Relaxed structures: Tl2SeBr6

One point defect at a time was put into Tl2SeBr6: Se vacancy; Se-on-Br antisite (site 1 of 2); Tl vacancy. The perfect cell has 36 atoms. Its lattice was held, and the atoms relaxed.

Tl2SeBr6 (I4/m), relaxed in r2SCAN:
{"group": "I4/m", "cell": {"a": 7.286, "c": 10.768}, "sites": [["Br", "4e", 0, 0, 0.2406], ["Br", "8h", 0.2105, 0.2854, 0], ["Se", "2a", 0, 0, 0], ["Tl", "4d", 0, 0.5, 0.25]]}

A neutral Se vacancy in Tl2SeBr6 (I4/m), 36-atom cell, relaxed in r2SCAN:
35
Lattice="7.2855 -7.2855 0 -7.2855 -7.2855 0 -7.2855 0 -10.7678" pbc="T T T"
Br -1.925 -9.25 -10.664
Br -2.234 -6.844 -10.659
Br -9.071 -8.587 -10.629
Br -9.141 -4.775 -10.638
Br -7.102 -6.883 -8.213
Br -3.937 -10.923 -7.958
Br -3.696 -3.692 -7.979
Tl -7.207 -3.294 -7.994
Br 0.17 -7.289 -7.927
Tl -7.307 -11.508 -7.749
Tl -3.755 -7.299 -7.722
Tl -11.258 -7.247 -7.716
Br -1.826 -9.088 -5.57
Br -9.1 -5.419 -5.583
Br -9.104 -9.144 -5.486
Se -3.642 -10.891 -5.391
Br -5.453 -5.498 -5.351
Br -1.832 -5.495 -5.423
Se -3.644 -3.633 -5.391
Br 1.814 -9.146 -5.3
Br -5.463 -9.092 -5.226
Br 1.818 -5.42 -5.184
Tl -3.534 -7.308 -3.062
Tl 3.972 -7.257 -3.063
Tl 0.025 -11.524 -3.016
Br -7.454 -7.302 -2.854
Br -3.344 -10.903 -2.825
Br -3.592 -3.683 -2.803
Tl -0.078 -3.313 -2.794
Br -0.185 -6.903 -2.564
Br 1.856 -4.778 -0.154
Br -5.36 -9.253 -0.118
Br 1.786 -8.587 -0.135
Br -5.049 -6.847 -0.123
Se 0 -6.924 -0.004

A neutral Se-on-Br antisite (site 1 of 2) in Tl2SeBr6 (I4/m), 36-atom cell, spin-polarized, relaxed in r2SCAN:
{"group": "I4", "cell": {"a": 10.303, "c": 21.536}, "sites": [["Br", "2a", 0, 0, 0.1255], ["Br", "2a", 0, 0, 0.3804], ["Br", "2a", 0, 0, 0.6213], ["Br", "4b", 0, 0.5, 0.1305], ["Br", "4b", 0, 0.5, 0.371], ["Br", "8c", 0.0345, 0.748, 0.2513], ["Br", "8c", 0.0359, 0.2489, 0.9935], ["Br", "8c", 0.0376, 0.7484, 0.7521], ["Br", "8c", 0.0394, 0.2478, 0.5025], ["Se", "2a", 0, 0, 0.5046], ["Se", "2a", 0, 0, 0.8772], ["Se", "2a", 0, 0, 0.9883], ["Se", "4b", 0, 0.5, 0.2515], ["Tl", "8c", 0.2297, 0.2375, 0.1248], ["Tl", "8c", 0.2368, 0.2449, 0.375]]}

A neutral Tl vacancy in Tl2SeBr6 (I4/m), 36-atom cell, relaxed in r2SCAN:
{"group": "I-4", "cell": {"a": 10.303, "c": 21.536}, "sites": [["Br", "8g", 0.0005, 0.2174, 0.1239], ["Br", "8g", 0.0011, 0.7154, 0.3778], ["Br", "8g", 0.0037, 0.7847, 0.6247], ["Br", "8g", 0.0048, 0.2802, 0.8728], ["Br", "8g", 0.2412, 0.2569, 0.2556], ["Br", "8g", 0.2475, 0.2491, 0.9958], ["Se", "8g", 0.2494, 0.7504, 0.1256], ["Tl", "2a", 0, 0, 0], ["Tl", "2b", 0, 0, 0.5], ["Tl", "2c", 0, 0.5, 0.25], ["Tl", "4e", 0, 0, 0.2481], ["Tl", "4f", 0, 0.5, 0.5032]]}
